Relaxed structures from a DFT study of these cases:
- N on O's site near the interface of amorphous SiO2 on amorphous InGaZnO4 (model 2)
- N on O's site with added H near the interface of amorphous SiO2 on amorphous InGaZnO4 (model 2)

They can include metastable forms and reference structures, such as a clean host or a free molecule. Learned potentials proposed many of the starting structures, and made any amorphous part.

A periodic cell (Ga20In20NO149Si35Zn20, charge +1, net moment 2 μB), relaxed in r2SCAN:
245
Lattice="11 0 0 0 11 0 0 0 26.7144" pbc="T T T"
In 8.387 5.765 0.068
In 10.995 9.053 0.084
Zn 9.018 1.189 0.247
O 6.986 1.453 0.174
O 3.526 9.074 0.166
O 7.247 3.946 0.54
Zn 10.744 3.535 0.597
O 6.715 6.901 0.74
Zn 5.886 0.152 0.944
O 6.804 9.477 0.914
O 9.723 10.579 1.049
Ga 2.554 10.529 1.129
Zn 2.665 7.578 1.242
O 9.746 7.856 1.325
Zn 2.383 2.55 1.705
O 3.964 6.253 1.671
O 4.241 0.072 1.806
O 9.568 2.437 1.809
O 1.438 9.197 1.836
O 1.047 4.078 1.994
O 9.092 5.341 2.083
O 1.647 0.861 2.205
Zn 10.719 6.573 2.333
In 8.48 9.242 2.288
Zn 10.6 0.756 2.445
In 7.904 3.453 2.586
In 5.73 6.659 2.578
O 1.498 6.844 2.94
O 3.54 3.321 2.97
In 2.844 5.243 3.154
O 6.633 2.022 3.401
O 7.483 7.655 3.448
Ga 4.585 10.276 3.465
O 6.771 5.079 3.631
Ga 1.621 8.601 3.649
O 8.961 10.858 3.585
In 0.05 3.601 3.743
O 3.533 8.786 3.711
Ga 8.506 5.997 3.826
O 6.394 10.197 3.755
Zn 4.834 2.405 4.004
Zn 1.928 0.865 4.311
O 0.145 1.641 4.266
O 9.16 4.066 4.41
O 4.457 6.261 4.388
O 10.084 6.759 4.396
O 3.884 0.631 4.517
Ga 7.343 0.684 4.473
O 0.857 10.02 4.642
O 1.558 4.625 5.033
Zn 6.932 8.68 5.118
Zn 10.102 0.062 5.158
Ga 5.751 5.158 5.321
Ga 3.745 7.724 5.426
O 1.813 7.81 5.523
O 4.599 3.637 5.593
O 8.688 1.315 5.7
O 5.062 9.02 5.949
In 0.296 6.297 6.036
Ga 2.782 3.607 6.088
O 6.703 6.757 6.079
O 8.357 9.575 6.116
O 6.233 0.962 6.212
O 2.297 1.815 6.238
In 9.069 3.286 6.447
O 7.07 4.24 6.392
In 4.355 0.037 6.511
Ga 1.091 9.471 6.488
O 10.975 0.003 6.915
O 4.069 6.65 6.97
O 9.578 5.333 7.057
Zn 6.145 2.724 7.237
O 2.699 9.894 7.249
Zn 7.875 0.369 7.341
Ga 7.785 5.843 7.293
Ga 0.857 1.534 7.422
Zn 5.625 7.747 7.47
O 10.887 8.368 7.518
O 10.865 3.073 7.56
Ga 9.049 8.835 7.628
O 2.875 4.05 7.862
O 1.236 6.119 7.951
O 7.997 2.248 8.126
Ga 3.056 5.891 8.263
O 8.221 7.396 8.385
O 4.429 0.622 8.564
Zn 0.042 4.659 8.745
Zn 3.318 2.437 8.841
O 8.309 10.103 8.823
O 5.417 3.058 8.99
O 7.144 5.272 8.993
O 5.396 8.747 9.012
O 1.652 1.336 9.075
Ga 0.631 7.653 9.206
In 3.532 9.706 9.161
O 2.513 7.791 9.592
O 4.171 5.783 9.758
O 10.507 6.322 9.828
Ga 8.535 2.56 9.858
Ga 5.644 4.657 9.885
Ga 8.664 6.016 9.859
O 9.942 1.395 10.092
Zn 9.68 10.507 10.165
In 5.275 1.357 10.413
O 9.179 4.202 10.416
In 6.93 8.891 10.357
O 0.073 9.117 10.415
Ga 0.652 1.93 10.488
O 3.663 2.645 10.8
O 0.97 3.754 10.774
O 3.33 10.556 11.026
O 7.276 2.003 11.131
Ga 3.68 7.079 11.111
O 7.979 7.124 11.169
O 5.924 10.591 11.329
Ga 2.664 3.898 11.614
O 8.527 9.747 11.633
O 5.966 4.74 11.695
O 5.329 7.856 11.811
In 1.47 10.014 11.752
Zn 10.44 4.569 11.919
O 0.841 1.038 12.076
O 3.014 5.649 12.19
In 9.626 8.08 12.325
O 2.735 8.241 12.334
N 10.815 6.346 12.544
In 7.407 0.313 12.613
Zn 6.97 3.372 12.616
In 4.339 9.669 12.737
In 6.723 6.39 12.758
Zn 1.469 7.019 13.177
O 2.555 3.401 13.385
O 0.297 9.081 13.388
O 6.122 1.936 13.553
O 10.316 3.425 13.643
O 8.063 4.702 13.57
O 2.429 10.523 13.805
O 8.922 0.681 13.874
In 0.942 2.062 13.871
O 8.173 7.54 13.864
O 5.639 10.541 14.126
In 3.461 5.054 14.232
O 5.272 6.222 14.368
Si 1.145 9.894 14.537
Si 9.153 4.056 14.616
Si 5.572 1.04 14.792
O 0.149 0.101 15.03
O 2.167 6.514 15.053
Si 9.502 10.97 15.17
O 4.095 1.5 15.26
O 8.997 9.455 15.344
Si 8.16 8.088 15.39
O 8.302 2.999 15.496
O 4.028 8.237 15.585
O 1.611 2.508 15.713
O 9.842 5.028 15.743
Si 5.295 7.229 15.677
O 6.584 8.162 15.78
O 1.461 8.947 15.798
Si 2.529 7.77 16.047
O 6.552 1.151 16.086
Si 3.124 2.425 16.148
O 3.873 3.981 16.139
O 9.138 0.733 16.537
Si 7.955 1.825 16.545
O 8.821 7.213 16.553
O 5.099 6.209 16.92
Si 9.387 5.812 17.099
Si 4.649 4.742 17.417
O 2.573 7.493 17.622
O 3.134 1.974 17.682
O 5.91 3.883 17.861
O 8.244 5.016 17.914
O 7.938 2.378 18.057
O 10.549 6.152 18.171
O 0.728 0.789 18.417
Si 7.384 3.808 18.541
O 3.632 4.844 18.64
Si 1.995 1.778 18.805
Si 2.573 7.919 19.188
O 1.375 3.192 19.276
O 9.846 9.781 19.273
O 2.985 9.458 19.444
Si 10.842 0.052 19.575
Si 10.85 6.551 19.723
O 1.118 7.544 19.755
O 2.876 1.082 19.977
O 3.635 7.046 20.017
O 7.357 3.864 20.147
Si 3.795 5.455 20.144
O 9.925 1.139 20.376
O 9.682 7.428 20.448
O 0.13 5.163 20.531
Si 2.551 10.598 20.524
Si 9.282 8.991 20.622
O 0.954 10.496 20.63
Si 1.256 3.999 20.675
O 5.259 5.252 20.719
O 2.663 4.732 21.032
O 7.691 9.051 20.99
Si 6.488 4.466 21.377
Si 9.394 0.593 21.816
O 0.989 2.875 21.808
O 7.771 0.545 21.923
O 9.818 9.979 21.857
O 3.187 10.47 21.977
O 7.349 5.498 22.242
Si 7.236 10.019 22.242
O 5.861 3.276 22.269
O 5.645 9.887 22.339
O 10.042 1.518 22.968
Si 4.388 10.62 23.023
Si 0.463 2.27 23.2
O 4.847 1.123 23.379
O 9.622 4.986 23.402
O 8.845 7.409 23.387
Si 8.267 5.888 23.512
Si 5.294 2.645 23.621
O 7.832 9.729 23.734
O 1.386 1.221 24.05
O 3.945 3.385 24.2
O 0.478 3.486 24.254
O 0.939 6.023 24.293
Si 8.875 8.676 24.396
O 3.881 9.936 24.39
Si 10.78 4.905 24.498
O 6.447 2.813 24.764
O 3.212 7.368 24.833
O 7.545 5.633 24.908
O 10.299 9.215 24.871
Si 2.049 6.392 25.411
Si 3.998 8.681 25.387
O 5.582 8.342 25.467
Si 1.205 1.276 25.671
Si 3.459 3.543 25.729
O 8.171 8.17 25.803
O 2.741 4.974 25.938
O 10.231 4.927 26.05
O 10.783 1.837 26.217
O 2.381 2.372 26.273
O 1.523 10.824 26.304
Si 6.361 2.91 26.381
O 1.292 7.168 26.616
Si 6.745 8.249 26.55
O 4.757 3.192 26.686

A periodic cell (Ga20In20NO149Si35Zn20, charge +2, net moment 1 μB), relaxed in r2SCAN:
245
Lattice="11 0 0 0 11 0 0 0 26.7144" pbc="T T T"
In 8.369 5.736 0.049
In 0.029 9.031 0.096
O 3.535 9.068 0.149
Zn 9.022 1.191 0.234
O 6.992 1.434 0.16
O 7.248 3.921 0.532
Zn 10.742 3.525 0.598
O 6.714 6.885 0.751
Zn 5.885 0.133 0.912
O 6.805 9.457 0.924
Ga 2.568 10.522 1.111
O 9.73 10.583 1.064
Zn 2.695 7.568 1.231
O 9.775 7.867 1.358
Zn 2.361 2.559 1.694
O 3.972 6.237 1.701
O 4.255 0.045 1.803
O 9.57 2.417 1.809
O 1.469 9.184 1.83
O 1.031 4.085 2.005
O 9.083 5.344 2.081
O 1.641 0.854 2.18
Zn 10.728 6.541 2.335
In 8.465 9.204 2.3
Zn 10.594 0.74 2.472
In 7.913 3.444 2.578
In 5.742 6.64 2.597
O 1.499 6.834 2.95
O 3.481 3.299 3.021
In 2.843 5.244 3.178
O 6.624 2.023 3.39
O 7.482 7.634 3.485
Ga 4.614 10.249 3.458
O 9.032 10.826 3.541
Ga 1.638 8.585 3.64
O 6.783 5.066 3.659
O 3.553 8.761 3.724
In 0.075 3.591 3.772
Ga 8.522 5.978 3.837
O 6.429 10.186 3.774
Zn 4.829 2.404 3.999
O 0.166 1.613 4.25
Zn 1.95 0.835 4.278
O 9.168 4.043 4.401
O 4.478 6.245 4.423
O 10.089 6.725 4.441
O 3.903 0.615 4.486
Ga 7.32 0.702 4.482
O 0.91 10.003 4.635
O 1.554 4.63 5.071
Zn 10.095 0.014 5.182
Zn 6.933 8.659 5.158
Ga 5.773 5.149 5.349
Ga 3.747 7.712 5.435
O 4.616 3.625 5.619
O 1.812 7.774 5.554
O 8.673 1.285 5.658
O 5.065 9.005 5.968
Ga 2.792 3.597 6.09
In 0.286 6.288 6.109
O 8.408 9.539 6.112
O 6.219 0.952 6.215
O 2.353 1.787 6.239
O 6.705 6.758 6.183
In 9.067 3.231 6.412
O 7.09 4.242 6.417
In 4.34 0.056 6.491
Ga 1.135 9.451 6.472
O 10.995 10.95 6.921
O 3.994 6.651 7.003
O 9.612 5.259 7.108
Zn 6.137 2.715 7.229
Zn 7.859 0.367 7.326
Ga 7.822 5.81 7.337
O 2.717 9.914 7.26
Ga 0.902 1.469 7.398
O 10.888 2.985 7.468
Zn 5.556 7.724 7.506
O 10.951 8.349 7.541
Ga 9.127 8.847 7.63
O 2.795 4.077 7.859
O 8.015 2.247 8.106
O 1.1 6.096 8.181
Ga 2.981 5.904 8.305
O 8.476 7.329 8.427
O 4.455 0.662 8.549
Zn 0.051 4.482 8.722
Zn 3.323 2.479 8.829
O 8.336 10.091 8.813
O 5.407 3.099 8.971
O 5.42 8.754 9.039
O 1.672 1.348 9.076
O 7.139 5.351 9.055
In 3.571 9.781 9.169
Ga 0.726 7.8 9.265
O 2.595 7.845 9.545
Ga 8.552 2.654 9.799
O 4.141 5.788 9.77
Ga 5.627 4.682 9.876
Ga 8.689 6.113 9.902
O 9.942 1.494 10.124
Zn 9.729 10.591 10.109
O 9.39 4.33 10.158
O 0.253 9.383 10.267
In 5.263 1.417 10.408
O 10.63 6.657 10.358
In 6.964 8.977 10.357
Ga 0.678 1.974 10.47
O 0.987 3.809 10.734
O 3.656 2.704 10.797
O 3.423 10.679 11.033
O 7.303 2.156 11.101
Ga 3.73 7.142 11.076
O 7.956 7.199 11.197
O 5.999 10.675 11.308
Ga 2.683 3.978 11.588
O 8.586 9.843 11.616
O 5.91 4.804 11.696
In 1.538 10.136 11.741
O 5.347 7.923 11.822
Zn 10.484 4.586 11.916
N 10.766 6.537 11.885
O 0.845 1.116 12.076
O 2.961 5.749 12.167
O 2.764 8.346 12.231
In 9.53 8.188 12.45
In 7.463 0.449 12.554
Zn 6.9 3.445 12.627
In 4.376 9.728 12.73
In 6.675 6.44 12.762
Zn 1.421 7.094 12.887
O 2.502 3.497 13.358
O 0.32 9.013 13.375
O 6.101 1.966 13.503
O 8.06 4.766 13.499
O 10.345 3.584 13.62
O 8.951 0.819 13.833
O 2.398 10.538 13.784
In 0.927 2.128 13.857
O 8.155 7.521 13.919
O 5.629 10.586 14.136
In 3.376 5.143 14.234
O 5.231 6.248 14.369
Si 1.121 9.901 14.52
Si 9.133 4.163 14.587
Si 5.557 1.093 14.769
O 2.03 6.608 14.916
O 0.117 0.114 14.962
Si 9.475 0.048 15.122
O 4.08 1.573 15.22
O 8.897 9.548 15.223
O 8.323 3.069 15.446
Si 8.105 8.161 15.416
O 3.956 8.235 15.557
O 1.58 2.539 15.696
O 9.766 5.177 15.7
Si 5.24 7.256 15.68
O 6.526 8.2 15.776
O 1.418 9.011 15.818
O 6.551 1.245 16.047
Si 2.442 7.784 15.997
Si 3.098 2.468 16.132
O 3.809 4.04 16.125
O 9.125 0.794 16.497
Si 7.958 1.907 16.511
O 8.817 7.364 16.602
O 5.057 6.244 16.926
Si 9.336 5.917 17.098
Si 4.616 4.767 17.408
O 2.492 7.447 17.563
O 3.112 1.992 17.653
O 5.889 3.897 17.792
O 8.164 5.119 17.865
O 7.966 2.472 18.014
O 10.512 6.171 18.167
O 0.714 0.803 18.411
Si 7.352 3.877 18.502
O 3.632 4.827 18.655
Si 1.99 1.782 18.796
Si 2.54 7.909 19.128
O 1.382 3.196 19.28
O 9.842 9.788 19.274
O 2.943 9.455 19.362
Si 10.838 0.06 19.576
Si 10.83 6.551 19.724
O 1.107 7.53 19.742
O 2.887 1.068 19.943
O 3.63 7.063 19.947
O 7.311 3.921 20.105
Si 3.777 5.479 20.146
O 9.922 1.144 20.383
O 0.098 5.153 20.516
O 9.676 7.434 20.456
Si 2.553 10.581 20.48
Si 9.285 8.999 20.627
O 0.957 10.501 20.619
Si 1.244 4.009 20.673
O 5.227 5.293 20.761
O 2.631 4.777 21.031
O 7.697 9.054 21.001
Si 6.471 4.492 21.372
Si 9.398 0.595 21.826
O 0.993 2.886 21.811
O 7.777 0.544 21.946
O 9.827 9.982 21.863
O 3.21 10.425 21.922
O 7.362 5.507 22.227
O 5.866 3.285 22.258
Si 7.246 10.016 22.257
O 5.659 9.873 22.351
O 10.05 1.521 22.975
Si 4.384 10.607 22.994
Si 0.471 2.272 23.2
O 4.824 1.122 23.335
O 9.621 4.97 23.408
O 8.867 7.398 23.408
Si 8.27 5.88 23.506
Si 5.288 2.635 23.598
O 7.84 9.717 23.751
O 1.395 1.219 24.047
O 3.944 3.375 24.194
O 0.487 3.482 24.265
O 0.935 6.02 24.3
Si 8.877 8.664 24.414
O 3.875 9.928 24.367
Si 10.781 4.897 24.503
O 6.438 2.786 24.75
O 3.219 7.355 24.827
O 7.528 5.62 24.893
O 10.293 9.222 24.905
Si 2.057 6.38 25.408
Si 4.004 8.675 25.366
O 5.589 8.34 25.464
Si 1.207 1.267 25.666
Si 3.462 3.531 25.722
O 8.178 8.144 25.821
O 2.75 4.964 25.94
O 10.227 4.919 26.056
O 10.786 1.826 26.217
O 2.38 2.364 26.277
O 1.523 10.811 26.297
Si 6.36 2.888 26.366
O 1.308 7.155 26.622
Si 6.744 8.231 26.554
O 4.759 3.174 26.684

A periodic cell (Ga20In20NO149Si35Zn20, charge -1), relaxed in r2SCAN:
245
Lattice="11 0 0 0 11 0 0 0 26.7144" pbc="T T T"
O 6.996 1.472 0.138
In 8.42 5.826 0.111
In 0.003 9.039 0.056
O 3.515 9.059 0.141
Zn 9.037 1.155 0.218
O 7.248 3.978 0.53
Zn 10.723 3.52 0.613
O 6.718 6.949 0.747
O 6.797 9.521 0.91
Zn 5.925 0.232 1.045
O 9.753 10.54 0.979
Ga 2.55 10.528 1.098
Zn 2.671 7.563 1.235
O 9.729 7.789 1.263
Zn 2.356 2.551 1.719
O 3.969 6.242 1.681
O 4.237 0.042 1.797
O 9.532 2.399 1.764
O 1.441 9.181 1.803
O 1.016 4.066 2.015
O 1.632 0.851 2.146
O 9.085 5.324 2.089
In 8.491 9.217 2.255
Zn 10.564 0.723 2.442
Zn 10.712 6.556 2.351
In 7.891 3.428 2.568
In 5.727 6.661 2.593
O 3.569 3.333 2.915
O 1.5 6.834 2.92
In 2.85 5.238 3.185
O 6.597 1.966 3.312
O 7.482 7.631 3.455
Ga 4.566 10.249 3.467
O 8.939 10.804 3.52
O 6.753 5.06 3.636
Ga 1.639 8.586 3.631
O 3.542 8.741 3.691
In 0.07 3.599 3.807
Ga 8.496 5.967 3.834
O 6.369 10.171 3.754
Zn 4.817 2.383 4.004
O 0.152 1.619 4.224
Zn 1.917 0.821 4.275
Ga 7.354 0.654 4.419
O 9.136 4.049 4.368
O 4.448 6.259 4.41
O 10.083 6.723 4.395
O 3.868 0.617 4.485
O 0.925 10.004 4.613
O 1.564 4.632 5.043
Zn 10.074 0.058 5.145
Zn 6.895 8.667 5.127
Ga 5.728 5.139 5.333
Ga 3.726 7.708 5.459
O 1.803 7.773 5.528
O 8.626 1.321 5.624
O 4.559 3.64 5.558
O 5.033 9.006 5.958
Ga 2.765 3.593 6.116
In 0.251 6.347 6.103
O 6.659 6.735 6.132
O 8.341 9.552 6.079
O 6.174 0.976 6.218
O 2.362 1.771 6.245
In 9.014 3.227 6.374
O 7.032 4.227 6.402
In 4.308 0.081 6.521
Ga 1.101 9.47 6.469
O 10.984 10.95 6.915
O 9.552 5.284 7.033
O 3.977 6.651 7.027
Zn 7.849 0.392 7.293
Zn 6.155 2.696 7.29
O 10.915 3.005 7.276
Ga 7.746 5.787 7.329
O 2.702 9.878 7.262
Ga 0.891 1.463 7.398
O 10.884 8.305 7.442
Zn 5.562 7.726 7.495
Ga 9.065 8.856 7.586
O 2.805 4.08 7.869
O 8.053 2.28 8.095
O 1.07 6.072 8.136
O 8.321 7.361 8.346
Ga 2.972 5.91 8.361
Zn 10.965 4.48 8.524
O 4.453 0.62 8.594
O 8.34 10.124 8.769
Zn 3.352 2.481 8.867
O 5.396 3.117 8.999
O 5.431 8.746 9.029
O 1.669 1.421 9.059
O 7.145 5.305 9.074
Ga 0.651 7.777 9.239
In 3.551 9.714 9.179
O 2.554 7.735 9.54
Ga 8.609 2.666 9.803
O 4.111 5.711 9.837
Ga 8.702 6.168 9.823
O 9.512 4.369 9.988
Ga 5.662 4.655 10.01
O 0.386 9.501 10.047
Zn 9.768 10.589 10.039
O 10.017 1.51 10.074
O 10.443 6.865 10.322
In 5.379 1.411 10.413
In 6.95 8.96 10.387
Ga 0.726 2.013 10.512
O 1.156 3.832 10.742
O 3.674 2.537 10.834
O 7.373 2.008 10.99
Ga 3.627 7.062 11.148
O 3.377 10.502 11.06
O 7.893 7.144 11.179
O 6 10.623 11.362
Zn 10.826 5.043 11.486
O 8.675 9.752 11.533
Ga 2.833 3.88 11.654
In 1.467 10.085 11.742
O 5.861 4.697 11.819
O 5.239 7.858 11.837
O 0.898 1.12 12.094
O 2.932 5.66 12.25
O 2.581 8.197 12.323
In 7.592 0.441 12.438
In 9.575 7.97 12.373
In 6.679 6.341 12.744
In 4.303 9.621 12.759
N 10.615 6.191 13.069
Zn 1.392 6.936 13.238
O 0.173 9.155 13.282
O 2.72 3.368 13.426
O 10.479 3.562 13.524
O 6.249 1.814 13.607
O 8.252 4.955 13.565
O 2.365 10.475 13.809
O 8.936 0.755 13.886
In 0.965 2.17 13.875
Zn 7.384 3.305 13.914
O 7.999 7.738 13.852
Si 9.848 4.966 14.045
In 3.546 5.06 14.243
O 5.53 10.424 14.174
O 5.3 6.27 14.426
Si 1.044 9.87 14.488
Si 5.607 0.895 14.822
O 0.117 0.084 15.072
O 2.195 6.423 15.117
Si 9.468 0.06 15.217
O 4.163 1.503 15.258
Si 8.065 8.188 15.408
O 8.914 9.555 15.465
O 3.954 8.271 15.562
O 1.673 2.51 15.728
O 7.808 3.176 15.741
O 10.06 5.141 15.674
Si 5.251 7.305 15.709
O 1.328 8.828 15.689
O 6.514 8.256 15.895
Si 2.474 7.748 16.026
Si 3.196 2.426 16.134
O 6.548 0.899 16.154
O 3.956 3.978 16.16
O 9.146 0.936 16.521
O 8.719 7.162 16.461
Si 7.803 1.857 16.615
Si 9.452 5.832 17.008
O 5.009 6.295 16.954
Si 4.667 4.795 17.433
O 2.519 7.576 17.621
O 3.188 1.977 17.679
O 5.973 4.071 17.943
O 8.466 4.919 17.91
O 10.578 6.318 18.088
O 7.787 2.295 18.191
O 0.764 0.803 18.397
Si 7.457 3.831 18.544
O 3.619 4.844 18.642
Si 2.027 1.802 18.775
O 1.387 3.21 19.242
Si 2.573 7.956 19.187
O 9.867 9.816 19.244
O 2.998 9.49 19.465
Si 10.861 0.088 19.55
Si 10.848 6.605 19.662
O 1.133 7.574 19.796
O 2.885 1.122 19.978
O 3.653 7.07 19.982
Si 3.782 5.476 20.132
O 7.426 3.987 20.159
O 9.937 1.175 20.343
O 0.095 5.184 20.431
O 9.68 7.465 20.414
Si 2.558 10.641 20.527
Si 1.23 4.035 20.624
Si 9.286 9.027 20.586
O 0.96 10.54 20.626
O 5.226 5.253 20.75
O 2.617 4.79 21.012
O 7.695 9.088 20.953
Si 6.494 4.497 21.374
Si 9.394 0.628 21.778
O 0.954 2.923 21.771
O 9.816 10.014 21.822
O 7.771 0.58 21.878
O 3.195 10.523 21.98
O 5.894 3.262 22.234
Si 7.244 10.054 22.209
O 7.29 5.53 22.302
O 5.654 9.911 22.312
O 10.035 1.546 22.938
Si 4.406 10.643 23.019
Si 0.456 2.302 23.168
O 4.888 1.134 23.395
O 9.601 5.024 23.411
O 8.807 7.445 23.372
Si 8.245 5.924 23.539
Si 5.329 2.665 23.603
O 7.85 9.781 23.699
O 1.388 1.252 24.006
O 3.973 3.403 24.168
O 0.463 3.51 24.225
O 0.934 6.034 24.274
Si 8.87 8.712 24.38
O 3.893 9.941 24.37
Si 10.768 4.924 24.5
O 6.482 2.861 24.74
O 3.216 7.376 24.788
O 10.316 9.202 24.831
O 7.563 5.689 24.955
Si 2.058 6.399 25.381
Si 3.999 8.683 25.368
O 5.581 8.347 25.453
Si 1.22 1.288 25.637
Si 3.476 3.549 25.7
O 8.157 8.25 25.79
O 2.763 4.985 25.897
O 10.239 4.93 26.053
O 10.799 1.845 26.182
O 2.393 2.387 26.229
O 1.555 10.831 26.245
Si 6.385 2.936 26.362
O 4.775 3.201 26.65
O 1.309 7.167 26.587
Si 6.737 8.294 26.551

A periodic cell (Ga20In20NO149Si35Zn20, net moment 1 μB), relaxed in r2SCAN:
245
Lattice="11 0 0 0 11 0 0 0 26.7144" pbc="T T T"
O 7 1.445 0.132
In 8.406 5.785 0.089
In 0.008 9.026 0.066
Zn 9.043 1.148 0.22
O 3.527 9.044 0.153
O 7.261 3.946 0.527
Zn 10.733 3.514 0.613
O 6.718 6.91 0.752
O 6.805 9.484 0.914
Zn 5.911 0.181 0.979
O 9.755 10.536 0.992
Ga 2.56 10.514 1.104
Zn 2.678 7.547 1.239
O 9.748 7.796 1.294
Zn 2.373 2.549 1.705
O 3.974 6.229 1.701
O 4.25 0.033 1.798
O 9.548 2.392 1.777
O 1.454 9.171 1.817
O 1.028 4.061 2.018
O 9.084 5.317 2.09
O 1.648 0.847 2.156
In 8.499 9.21 2.264
Zn 10.584 0.72 2.434
Zn 10.722 6.54 2.353
In 7.903 3.422 2.571
In 5.737 6.644 2.604
O 1.506 6.822 2.939
O 3.554 3.312 2.954
In 2.856 5.229 3.197
O 6.617 1.977 3.352
O 7.487 7.62 3.467
Ga 4.582 10.24 3.464
O 8.958 10.799 3.535
Ga 1.649 8.576 3.639
O 6.765 5.05 3.657
O 3.551 8.736 3.715
In 0.082 3.585 3.803
Ga 8.508 5.961 3.838
O 6.382 10.16 3.769
Zn 4.83 2.376 4.015
O 0.171 1.608 4.242
Zn 1.939 0.815 4.263
Ga 7.372 0.642 4.417
O 9.153 4.035 4.382
O 4.457 6.243 4.435
O 10.092 6.704 4.415
O 3.882 0.603 4.493
O 0.93 9.992 4.63
Zn 10.106 0.049 5.144
O 1.569 4.619 5.072
Zn 6.896 8.65 5.131
Ga 5.746 5.127 5.349
Ga 3.733 7.692 5.476
O 1.812 7.762 5.548
O 8.647 1.293 5.641
O 4.583 3.622 5.59
O 5.042 8.989 5.979
Ga 2.785 3.587 6.133
In 0.272 6.318 6.11
O 8.348 9.523 6.083
O 6.188 0.957 6.24
O 6.672 6.713 6.166
O 2.387 1.763 6.269
In 9.027 3.218 6.377
O 7.046 4.21 6.433
In 4.313 0.064 6.525
Ga 1.112 9.449 6.48
O 10.996 10.938 6.93
O 9.557 5.276 7.076
O 3.984 6.638 7.058
Zn 7.863 0.367 7.284
Zn 6.156 2.676 7.297
O 10.916 2.987 7.303
O 2.708 9.862 7.283
Ga 0.91 1.454 7.402
Ga 7.744 5.759 7.372
Zn 5.57 7.712 7.506
O 10.895 8.281 7.462
Ga 9.078 8.81 7.571
O 2.831 4.067 7.896
O 8.055 2.261 8.101
O 1.091 6.056 8.169
Ga 3.01 5.887 8.405
O 8.303 7.352 8.39
Zn 10.97 4.474 8.534
O 4.448 0.605 8.606
O 8.378 10.107 8.756
Zn 3.367 2.47 8.888
O 5.417 3.079 9.028
O 5.441 8.723 9.05
O 1.678 1.427 9.076
O 7.157 5.262 9.142
Ga 0.674 7.745 9.249
In 3.561 9.686 9.19
O 2.59 7.681 9.561
Ga 8.613 2.673 9.799
O 4.164 5.657 9.908
Ga 8.711 6.151 9.861
O 9.533 4.364 10.018
O 0.467 9.493 10.034
Zn 9.849 10.574 9.985
O 10.007 1.501 10.094
Ga 5.694 4.579 10.094
In 7.05 8.978 10.287
In 5.361 1.352 10.428
O 10.444 6.88 10.361
Ga 0.714 2.018 10.513
O 1.155 3.83 10.759
O 3.721 2.576 10.858
O 7.355 2.078 11.006
O 3.425 10.509 11.069
Ga 3.615 7.044 11.168
O 7.882 7.161 11.185
O 6.066 10.585 11.335
Zn 10.829 5.021 11.532
O 8.749 9.748 11.476
Ga 2.811 3.873 11.684
In 1.497 10.102 11.755
O 5.21 7.826 11.879
O 5.985 4.61 11.954
O 0.933 1.129 12.09
O 2.925 5.657 12.276
O 2.574 8.206 12.314
In 7.652 0.446 12.358
In 9.587 7.984 12.356
In 6.654 6.458 12.767
In 4.313 9.6 12.769
N 10.604 6.199 13.1
Zn 1.359 7.017 13.277
O 0.212 9.111 13.326
O 8.245 5.023 13.438
O 6.196 1.789 13.493
O 2.688 3.378 13.453
Zn 7.066 3.494 13.466
O 10.458 3.588 13.515
O 9.089 0.779 13.674
O 8.007 7.838 13.845
O 2.387 10.472 13.806
In 0.923 2.176 13.875
Si 9.794 4.97 14.044
O 5.506 10.438 14.183
In 3.487 5.09 14.279
O 5.291 6.266 14.447
Si 1.071 9.885 14.51
Si 5.574 0.934 14.77
O 0.134 0.108 15.047
Si 9.483 0.175 15.091
O 2.16 6.489 15.126
O 4.15 1.557 15.237
O 7.553 3.316 15.375
Si 8.081 8.308 15.396
O 8.794 9.753 15.44
O 3.977 8.279 15.585
O 1.625 2.496 15.728
O 9.914 5.131 15.678
Si 5.261 7.294 15.738
O 1.367 8.9 15.752
O 6.547 8.215 15.931
O 6.571 0.991 16.057
Si 3.148 2.433 16.133
Si 2.489 7.79 16.064
O 9.173 1.245 16.239
O 3.856 4.01 16.174
Si 7.774 2.058 16.363
O 8.915 7.371 16.402
Si 9.39 5.944 16.986
O 4.988 6.289 16.976
Si 4.575 4.807 17.452
O 2.54 7.573 17.648
O 3.154 1.963 17.669
O 8.196 5.193 17.789
O 7.888 2.552 17.909
O 5.848 4.015 17.948
O 10.52 6.241 18.117
O 0.738 0.789 18.418
Si 7.379 3.97 18.463
O 3.538 4.886 18.663
Si 2.007 1.787 18.785
Si 2.553 7.948 19.22
O 1.378 3.197 19.255
O 9.864 9.795 19.266
O 2.971 9.482 19.49
Si 10.847 0.074 19.582
Si 10.821 6.573 19.681
O 1.098 7.554 19.777
O 2.881 1.11 19.977
O 3.615 7.069 20.049
O 7.41 4.009 20.082
Si 3.749 5.473 20.169
O 9.904 1.153 20.365
O 9.657 7.44 20.425
O 0.086 5.162 20.457
Si 1.219 4.01 20.646
Si 9.274 9.005 20.605
Si 2.547 10.64 20.551
O 5.213 5.232 20.734
O 0.949 10.548 20.663
O 7.683 9.067 20.969
O 2.604 4.761 21.052
Si 6.5 4.489 21.341
Si 9.379 0.603 21.807
O 0.938 2.886 21.777
O 9.806 9.989 21.843
O 7.757 0.552 21.912
O 3.189 10.524 22.001
O 5.926 3.25 22.215
Si 7.232 10.023 22.233
O 7.318 5.515 22.258
O 5.641 9.879 22.328
O 10.026 1.52 22.963
Si 4.407 10.635 23.032
Si 0.449 2.276 23.182
O 4.905 1.126 23.383
O 9.608 4.996 23.405
O 8.82 7.418 23.375
Si 8.251 5.897 23.52
Si 5.35 2.656 23.586
O 7.836 9.741 23.722
O 1.387 1.23 24.017
O 3.994 3.395 24.156
O 0.47 3.492 24.232
O 0.934 6.02 24.281
Si 8.872 8.679 24.39
O 3.903 9.945 24.395
Si 10.772 4.906 24.499
O 6.498 2.843 24.731
O 3.212 7.374 24.792
O 10.31 9.186 24.847
O 7.551 5.652 24.927
Si 2.062 6.386 25.383
Si 4.005 8.673 25.375
O 5.585 8.324 25.46
Si 1.228 1.274 25.646
Si 3.49 3.538 25.687
O 8.166 8.191 25.8
O 2.776 4.973 25.891
O 10.236 4.915 26.052
O 10.81 1.833 26.198
O 2.406 2.376 26.229
O 1.559 10.817 26.259
Si 6.392 2.912 26.352
O 4.785 3.185 26.643
O 1.315 7.149 26.599
Si 6.742 8.254 26.555
